Relaxed point defects in FeNi5 (C2/m)

Each is one defect in a periodic cell, named by the atoms that it adds and removes. Nearby atoms may have rearranged, and its site needn't be the most stable one. Unless it was free, the lattice is the bulk crystal's, which may come from another functional.

One Fe vacancy (Fe13Ni70, net moment 87.5 μB), relaxed in r2SCAN:
83
Lattice="-2.2945 0 9.6571 5.378 -8.6737 -0.0028 5.378 8.6737 -0.0028" pbc="T T T"
Fe 5.378 -6.346 -0.003
Fe 5.378 -3.727 -0.003
Fe 5.378 -1.227 -0.003
Fe 5.378 1.227 -0.003
Fe 5.378 3.727 -0.003
Fe 5.378 6.346 -0.003
Ni 3.396 -4.961 0.799
Ni 3.38 -2.479 0.803
Ni 8.756 -1.224 0.792
Ni 3.371 0 0.805
Ni 8.756 1.224 0.792
Ni 3.38 2.479 0.803
Ni 3.396 4.961 0.799
Ni 6.758 -4.967 1.599
Ni 6.779 -2.476 1.609
Ni 1.394 -1.218 1.601
Ni 6.773 0 1.62
Ni 1.394 1.218 1.601
Ni 6.779 2.476 1.609
Ni 6.758 4.967 1.599
Ni 4.807 -6.211 2.402
Ni 4.811 -3.715 2.411
Ni 4.807 -1.238 2.414
Ni 10.193 0 2.36
Ni 4.807 1.238 2.414
Ni 4.811 3.715 2.411
Ni 4.807 6.211 2.402
Ni 2.838 -4.953 3.201
Ni 2.831 -2.472 3.199
Ni 8.222 -1.237 3.204
Ni 2.838 0 3.209
Ni 8.222 1.237 3.204
Ni 2.831 2.472 3.199
Ni 2.838 4.953 3.201
Ni 6.23 -4.958 4.017
Ni 6.236 -2.479 4.02
Ni 0.848 -1.236 4.017
Ni 6.237 0 4.021
Ni 0.848 1.236 4.017
Ni 6.236 2.479 4.02
Ni 6.23 4.958 4.017
Fe 4.231 -6.185 4.826
Fe 4.231 -3.709 4.826
Fe 4.231 -1.242 4.826
Fe -1.147 0 4.829
Fe 4.231 1.242 4.826
Fe 4.231 3.709 4.826
Fe 4.231 6.185 4.826
Ni 2.231 -4.958 5.635
Ni 2.226 -2.479 5.632
Ni 7.614 -1.236 5.635
Ni 2.224 0 5.63
Ni 7.614 1.236 5.635
Ni 2.226 2.479 5.632
Ni 2.231 4.958 5.635
Ni 0.24 -1.237 6.447
Ni 5.623 0 6.442
Ni 0.24 1.237 6.447
Ni 5.623 -4.953 6.451
Ni 5.631 -2.472 6.453
Ni 5.631 2.472 6.453
Ni 5.623 4.953 6.451
Ni 3.654 -6.211 7.25
Ni 3.651 -3.715 7.241
Ni 3.655 -1.238 7.238
Ni 3.655 1.238 7.238
Ni 3.651 3.715 7.241
Ni 3.654 6.211 7.25
Ni -1.731 0 7.291
Ni 1.682 -2.476 8.042
Ni 1.688 0 8.031
Ni 1.682 2.476 8.042
Ni 1.703 -4.967 8.053
Ni 7.067 -1.218 8.051
Ni 7.067 1.218 8.051
Ni 1.703 4.967 8.053
Ni 5.082 -2.479 8.848
Ni 5.09 0 8.847
Ni 5.082 2.479 8.848
Ni 5.066 -4.961 8.853
Ni -0.295 -1.224 8.86
Ni -0.295 1.224 8.86
Ni 5.066 4.961 8.853

One Ni vacancy (Fe14Ni69, net moment 89.6 μB), relaxed in r2SCAN:
83
Lattice="-2.2945 0 9.6571 5.378 -8.6737 -0.0028 5.378 8.6737 -0.0028" pbc="T T T"
Fe 5.387 -6.206 0.009
Fe 5.377 -3.724 -0.001
Fe 5.378 -1.24 -0.001
Fe 0.008 0 0.009
Fe 5.378 1.24 -0.001
Fe 5.377 3.724 -0.001
Fe 5.387 6.206 0.009
Ni 3.377 -4.961 0.81
Ni 3.383 -2.469 0.813
Ni 8.758 -1.237 0.803
Ni 3.372 0 0.808
Ni 8.758 1.237 0.803
Ni 3.383 2.469 0.813
Ni 3.377 4.961 0.81
Ni 6.776 -4.957 1.62
Ni 6.768 -2.475 1.617
Ni 1.426 -1.225 1.643
Ni 6.763 0 1.616
Ni 1.426 1.225 1.643
Ni 6.768 2.475 1.617
Ni 6.776 4.957 1.62
Ni 4.815 -6.202 2.416
Ni 4.804 -3.714 2.415
Ni 4.776 -1.221 2.42
Ni -0.551 0 2.423
Ni 4.776 1.221 2.42
Ni 4.804 3.714 2.415
Ni 4.815 6.202 2.416
Ni 2.839 -4.962 3.213
Ni 2.84 -2.475 3.205
Ni 8.216 -1.238 3.204
Ni 8.216 1.238 3.204
Ni 2.84 2.475 3.205
Ni 2.839 4.962 3.213
Ni 6.232 -4.952 4.018
Ni 6.221 -2.468 4.021
Ni 0.893 -1.227 4.021
Ni 6.216 0 4.011
Ni 0.893 1.227 4.021
Ni 6.221 2.468 4.021
Ni 6.232 4.952 4.018
Fe 4.248 -6.208 4.824
Fe 4.23 -3.717 4.829
Fe 4.182 -1.221 4.784
Fe -1.139 0 4.828
Fe 4.182 1.221 4.784
Fe 4.23 3.717 4.829
Fe 4.248 6.208 4.824
Ni 2.232 -4.962 5.634
Ni 2.227 -2.477 5.627
Ni 7.61 -1.237 5.626
Ni 2.225 0 5.645
Ni 7.61 1.237 5.626
Ni 2.227 2.477 5.627
Ni 2.232 4.962 5.634
Ni 5.626 -4.953 6.446
Ni 5.618 -2.471 6.437
Ni 0.251 -1.237 6.449
Ni 5.613 0 6.423
Ni 0.251 1.237 6.449
Ni 5.618 2.471 6.437
Ni 5.626 4.953 6.446
Ni 3.66 -6.196 7.243
Ni 3.656 -3.719 7.241
Ni 3.658 -1.24 7.235
Ni -1.718 0 7.244
Ni 3.658 1.24 7.235
Ni 3.656 3.719 7.241
Ni 3.66 6.196 7.243
Ni 1.69 -4.963 8.038
Ni 1.69 -2.481 8.037
Ni 7.067 -1.237 8.031
Ni 1.692 0 8.045
Ni 7.067 1.237 8.031
Ni 1.69 2.481 8.037
Ni 1.69 4.963 8.038
Ni 5.083 -2.477 8.847
Ni 5.084 0 8.845
Ni 5.083 2.477 8.847
Ni 5.087 -4.957 8.852
Ni -0.293 -1.238 8.856
Ni -0.293 1.238 8.856
Ni 5.087 4.957 8.852
